Relaxed crystal structures

Rb4Ga4Ge19 (P-43n), relaxed in r2SCAN:
{"group": "P-43n", "cell": {"a": 10.813}, "sites": [["Rb", "2a", 0, 0, 0], ["Rb", "6c", 0.25, 0.5, 0], ["Ge", "6d", 0.25, 0, 0.5], ["Ga", "8e", 0.1851, 0.1851, 0.1851], ["Ge", "8e", 0.8145, 0.8145, 0.8145], ["Ge", "24i", 0.0013, 0.3053, 0.1189]]}

K4In4Ge19 (P-43n), relaxed in r2SCAN:
{"group": "P-43n", "cell": {"a": 11.02}, "sites": [["K", "2a", 0, 0, 0], ["K", "6c", 0.25, 0.5, 0], ["Ge", "6d", 0.25, 0, 0.5], ["In", "8e", 0.1856, 0.1856, 0.1856], ["Ge", "8e", 0.8204, 0.8204, 0.8204], ["Ge", "24i", -0.0054, 0.3116, 0.1153]]}

K4Zn2Sn12Ge9 (P42/mmc), relaxed in r2SCAN:
{"group": "P4_2/mmc", "cell": {"a": 11.564, "c": 11.603}, "sites": [["K", "2c", 0, 0.5, 0], ["K", "2f", 0.5, 0.5, 0.25], ["K", "4j", 0.2657, 0, 0], ["Zn", "4k", 0.2509, 0.5, 0.5], ["Ge", "2e", 0, 0, 0.25], ["Ge", "16r", 0.188, 0.3137, 0.188], ["Sn", "8o", 0, 0.194, 0.1257], ["Sn", "8p", 0.5, 0.1249, 0.1887], ["Sn", "8q", 0.3097, 0.3749, 0]]}

K3Ga3Sn12Ge8 (Pm-3n), relaxed in r2SCAN:
{"group": "Pm-3n", "cell": {"a": 11.545}, "sites": [["K", "6d", 0.25, 0.5, 0], ["Ga", "6c", 0.25, 0, 0.5], ["Ge", "16i", 0.1876, 0.1876, 0.1876], ["Sn", "24k", 0, 0.3066, 0.1246]]}

K4Ga4Sn12Ge7 (P-43n), relaxed in r2SCAN:
{"group": "P-43n", "cell": {"a": 11.588}, "sites": [["K", "2a", 0, 0, 0], ["K", "6c", 0.25, 0.5, 0], ["Ge", "6d", 0.25, 0, 0.5], ["Ga", "8e", 0.1894, 0.1894, 0.1894], ["Ge", "8e", 0.8117, 0.8117, 0.8117], ["Sn", "24i", 0.002, 0.3049, 0.1252]]}
